Relaxed structures: P63/mmc MoS2(0001) on F-43m InAs(111)A

7 cells of MoS2(0001) on 4 of InAs(111)A, with [1-540] along [10-1]; the film is strained by +2.5% and +2.5% in the plane and −0.8% along its normal. The learned potential PET-MAD placed the film on the substrate, for up to three pairs of terminations. DFT then relaxed up to 6 Å on each side of the interface, with the rest of the substrate held and the rest of the film rigid, and the same atoms of each slab alone.

The interface (28 As, 28 In, 28 Mo and 56 S atoms), relaxed in r2SCAN+rVV10:
140
Lattice="8.6093 0 0 -4.3047 7.4559 0 0 0 60.48" pbc="T T F"
In 0.003 7.455 6.58
As 0 2.475 7.61
As 4.303 2.349 8.089
As -2.032 6.274 8.09
As 2.045 6.272 8.087
In 0.004 0.141 8.786
In -2.024 3.646 8.783
In 2.021 3.648 8.787
In 0.009 7.454 9.429
As -2.154 3.729 11.485
As 2.155 3.73 11.487
As 4.305 7.451 11.485
As 4.305 0.002 11.918
In 2.152 1.243 12.444
In 6.457 1.243 12.444
In 0 4.971 12.444
In 4.305 4.971 12.444
As 2.152 1.243 15.08
As 6.457 1.243 15.08
As 0 4.971 15.08
As 4.305 4.971 15.08
In 0 2.485 15.959
In 4.305 2.485 15.959
In -2.152 6.213 15.959
In 2.152 6.213 15.959
As 0 2.485 18.595
As 4.305 2.485 18.595
As -2.152 6.213 18.595
As 2.152 6.213 18.595
In 0 0 19.474
In 4.305 0 19.474
In -2.152 3.728 19.474
In 2.152 3.728 19.474
As 0 0 22.11
As 4.305 0 22.11
As -2.152 3.728 22.11
As 2.152 3.728 22.11
In 2.152 1.243 22.989
In 6.457 1.243 22.989
In 0 4.971 22.989
In 4.305 4.971 22.989
As 2.144 1.236 25.609
As 6.467 1.249 25.61
As -0.013 4.978 25.634
As 4.285 4.982 25.609
In 0.01 2.478 26.543
In 4.303 2.487 26.465
In -2.181 6.216 26.546
In 2.149 6.23 26.542
As 4.308 2.481 29.138
As 0.026 2.157 29.198
As -2.504 6.388 29.199
As 2.423 6.395 29.196
In -1.972 3.828 29.356
In 1.999 3.842 29.36
In -0.043 7.248 29.358
S 6.759 0.342 32.493
S 1.229 1.388 32.494
S 4.297 2.46 32.525
S -1.257 3.53 32.495
S 1.842 4.573 32.493
S 4.902 5.653 32.494
S -0.611 6.734 32.494
Mo 3.067 1.045 34.039
Mo 6.137 2.104 34.039
Mo 0.603 3.163 34.021
Mo 3.685 4.232 34.038
Mo -1.858 5.308 34.021
Mo 1.229 6.368 34.02
Mo 4.296 7.431 34.024
S 1.832 4.587 35.55
S 6.759 0.325 35.558
S 1.216 1.396 35.558
S 4.297 2.46 35.576
S -1.239 3.533 35.552
S 4.915 5.66 35.558
S -0.616 6.718 35.551
S 3.071 1.043 38.654
S 6.145 2.108 38.654
S 0.611 3.173 38.654
S 3.686 4.238 38.654
S -1.849 5.303 38.654
S 1.226 6.369 38.654
S 4.301 7.434 38.654
Mo 6.76 0.333 40.188
Mo 1.226 1.398 40.188
Mo 4.3 2.463 40.188
Mo -1.234 3.529 40.188
Mo 1.841 4.594 40.188
Mo 4.915 5.659 40.188
Mo -0.619 6.724 40.188
S 3.07 1.042 41.724
S 6.145 2.107 41.724
S 0.61 3.173 41.724
S 3.685 4.238 41.724
S -1.849 5.303 41.724
S 1.225 6.368 41.724
S 4.3 7.433 41.724
S 6.759 0.333 44.806
S 1.224 1.398 44.806
S 4.299 2.463 44.806
S -1.236 3.528 44.806
S 1.839 4.594 44.806
S 4.914 5.659 44.806
S -0.621 6.724 44.806
Mo 3.07 1.043 46.341
Mo 6.145 2.108 46.341
Mo 0.61 3.173 46.341
Mo 3.685 4.238 46.341
Mo -1.85 5.303 46.341
Mo 1.225 6.368 46.341
Mo 4.3 7.434 46.341
S 6.759 0.332 47.877
S 1.225 1.397 47.877
S 4.3 2.462 47.877
S -1.235 3.527 47.877
S 1.84 4.592 47.877
S 4.915 5.657 47.877
S -0.62 6.722 47.877
S 3.071 1.044 50.916
S 6.145 2.11 50.916
S 0.611 3.175 50.916
S 3.686 4.24 50.916
S -1.849 5.305 50.916
S 1.226 6.37 50.916
S 4.301 7.435 50.916
Mo 6.76 0.333 52.452
Mo 1.226 1.398 52.452
Mo 4.3 2.463 52.452
Mo -1.234 3.529 52.452
Mo 1.841 4.594 52.452
Mo 4.915 5.659 52.452
Mo -0.619 6.724 52.452
S 3.071 1.043 53.986
S 6.146 2.109 53.986
S 0.611 3.174 53.986
S 3.686 4.239 53.986
S -1.849 5.304 53.986
S 1.226 6.369 53.986
S 4.301 7.434 53.986

The strained slab of P63/mmc MoS2(0001) alone (28 Mo and 56 S atoms), relaxed in r2SCAN+rVV10:
84
Lattice="8.6093 0 0 -4.3047 7.4559 0 0 0 34.56" pbc="T T F"
S 6.758 0.335 6.546
S 1.223 1.4 6.546
S 4.298 2.465 6.546
S -1.237 3.53 6.546
S 1.838 4.595 6.546
S 4.913 5.66 6.546
S -0.622 6.725 6.546
Mo 3.067 1.045 8.076
Mo 6.142 2.111 8.076
Mo 0.607 3.175 8.076
Mo 3.682 4.24 8.076
Mo -1.852 5.305 8.076
Mo 1.222 6.37 8.076
Mo 4.297 7.436 8.076
S 6.758 0.335 9.606
S 1.223 1.4 9.606
S 4.298 2.465 9.606
S -1.237 3.53 9.606
S 1.838 4.595 9.606
S 4.913 5.66 9.606
S -0.622 6.725 9.606
S 3.069 1.042 12.667
S 6.144 2.107 12.667
S 0.609 3.173 12.667
S 3.684 4.238 12.667
S -1.851 5.303 12.667
S 1.224 6.368 12.667
S 4.299 7.433 12.667
Mo 6.758 0.333 14.202
Mo 1.224 1.398 14.202
Mo 4.299 2.463 14.202
Mo -1.236 3.528 14.202
Mo 1.839 4.593 14.202
Mo 4.914 5.658 14.202
Mo -0.621 6.723 14.202
S 3.069 1.042 15.737
S 6.143 2.107 15.737
S 0.609 3.172 15.737
S 3.684 4.237 15.737
S -1.851 5.302 15.737
S 1.224 6.367 15.737
S 4.299 7.433 15.737
S 6.757 0.333 18.82
S 1.223 1.398 18.82
S 4.297 2.463 18.82
S -1.237 3.528 18.82
S 1.838 4.593 18.82
S 4.912 5.658 18.82
S -0.622 6.723 18.82
Mo 3.068 1.042 20.354
Mo 6.143 2.107 20.354
Mo 0.609 3.172 20.354
Mo 3.683 4.238 20.354
Mo -1.851 5.303 20.354
Mo 1.223 6.368 20.354
Mo 4.298 7.433 20.354
S 6.758 0.331 21.89
S 1.223 1.396 21.89
S 4.298 2.461 21.89
S -1.237 3.526 21.89
S 1.838 4.591 21.89
S 4.913 5.657 21.89
S -0.622 6.722 21.89
S 3.069 1.044 24.929
S 6.144 2.109 24.929
S 0.609 3.174 24.929
S 3.684 4.239 24.929
S -1.85 5.304 24.929
S 1.224 6.369 24.929
S 4.299 7.435 24.929
Mo 6.758 0.333 26.465
Mo 1.224 1.398 26.465
Mo 4.299 2.463 26.465
Mo -1.236 3.528 26.465
Mo 1.839 4.593 26.465
Mo 4.914 5.658 26.465
Mo -0.621 6.723 26.465
S 3.07 1.043 27.999
S 6.144 2.108 27.999
S 0.61 3.173 27.999
S 3.684 4.238 27.999
S -1.85 5.303 27.999
S 1.225 6.368 27.999
S 4.3 7.434 27.999

The interface (28 As, 28 In, 28 Mo and 56 S atoms), relaxed in r2SCAN+rVV10:
140
Lattice="8.6093 0 0 -4.3047 7.4559 0 0 0 60.48" pbc="T T F"
As 4.307 2.415 6.649
As -2.089 6.244 6.648
As 2.097 6.245 6.649
In 2.574 3.971 7.825
In 6.053 3.959 7.817
In 4.309 6.977 7.817
In 0.003 7.455 7.814
As 0 0.017 10.409
As -2.137 3.715 10.413
As 2.136 3.714 10.415
As 0 7.451 10.444
In 2.167 1.229 11.297
In 6.443 1.23 11.297
In -0.002 4.984 11.298
In 4.304 4.97 11.308
As 2.152 1.243 13.933
As 6.457 1.243 13.933
As 0 4.971 13.933
As 4.305 4.971 13.933
In 0 2.485 14.812
In 4.305 2.485 14.812
In -2.152 6.213 14.812
In 2.152 6.213 14.812
As 0 2.485 17.448
As 4.305 2.485 17.448
As -2.152 6.213 17.448
As 2.152 6.213 17.448
In 0 0 18.326
In 4.305 0 18.326
In -2.152 3.728 18.326
In 2.152 3.728 18.326
As 0 0 20.962
As 4.305 0 20.962
As -2.152 3.728 20.962
As 2.152 3.728 20.962
In 2.152 1.243 21.841
In 6.457 1.243 21.841
In 0 4.971 21.841
In 4.305 4.971 21.841
As 2.152 1.243 24.477
As 6.457 1.243 24.477
As 0 4.971 24.477
As 4.305 4.971 24.477
In -0.011 2.491 25.289
In 4.314 2.49 25.297
In -2.152 6.203 25.299
In 2.147 6.216 25.512
As 0.068 2.454 27.923
As 4.257 2.497 27.938
As -2.209 6.249 27.941
In -2.128 3.715 28.348
As 2.152 6.214 28.342
In 4.216 0.034 28.973
In 0.026 0.065 29.123
In 2.14 3.672 29.107
As 2.159 1.245 30.397
S 7.646 0.21 32.432
S 5.201 2.335 32.428
S -0.345 3.398 32.427
S 2.752 4.462 32.438
S -2.791 5.519 32.429
S 0.273 6.573 32.435
S 2.13 1.26 32.613
Mo 5.8 0.55 33.954
Mo 0.212 1.636 33.983
Mo 3.4 2.733 33.989
Mo 6.423 3.749 33.957
Mo 0.901 4.808 33.955
Mo 3.97 5.894 33.952
Mo -1.549 6.881 33.992
S 7.635 0.192 35.491
S 2.123 1.265 35.476
S 5.222 2.324 35.497
S -0.346 3.415 35.493
S 2.745 4.485 35.492
S -2.812 5.506 35.496
S 0.298 6.573 35.495
S 3.959 0.919 38.57
S 7.034 1.985 38.57
S 1.499 3.05 38.57
S 4.574 4.115 38.57
S -0.961 5.18 38.57
S 2.114 6.245 38.57
S -3.42 7.31 38.57
Mo 5.804 0.564 40.105
Mo 0.269 1.63 40.105
Mo 3.344 2.695 40.105
Mo 6.419 3.76 40.105
Mo 0.884 4.825 40.105
Mo 3.959 5.89 40.105
Mo -1.576 6.955 40.105
S 3.959 0.919 41.64
S 7.034 1.984 41.64
S 1.5 3.049 41.64
S 4.574 4.114 41.64
S -0.96 5.179 41.64
S 2.115 6.245 41.64
S -3.42 7.31 41.64
S 5.803 0.563 44.722
S 0.268 1.628 44.722
S 3.343 2.693 44.722
S 6.418 3.759 44.722
S 0.883 4.824 44.722
S 3.958 5.889 44.722
S -1.576 6.954 44.722
Mo 3.959 0.919 46.257
Mo 7.034 1.984 46.257
Mo 1.499 3.049 46.257
Mo 4.574 4.114 46.257
Mo -0.961 5.179 46.257
Mo 2.114 6.244 46.257
Mo -3.421 7.309 46.257
S 5.804 0.563 47.793
S 0.27 1.628 47.793
S 3.345 2.693 47.793
S 6.42 3.758 47.793
S 0.885 4.823 47.793
S 3.96 5.888 47.793
S -1.575 6.954 47.793
S 3.958 0.92 50.832
S 7.033 1.985 50.832
S 1.498 3.05 50.832
S 4.573 4.116 50.832
S -0.962 5.181 50.832
S 2.113 6.246 50.832
S -3.421 7.311 50.832
Mo 5.804 0.564 52.368
Mo 0.269 1.629 52.368
Mo 3.344 2.695 52.368
Mo 6.419 3.76 52.368
Mo 0.884 4.825 52.368
Mo 3.959 5.89 52.368
Mo -1.576 6.955 52.368
S 3.959 0.92 53.902
S 7.034 1.985 53.902
S 1.499 3.05 53.902
S 4.574 4.115 53.902
S -0.961 5.181 53.902
S 2.114 6.246 53.902
S -3.42 7.311 53.902
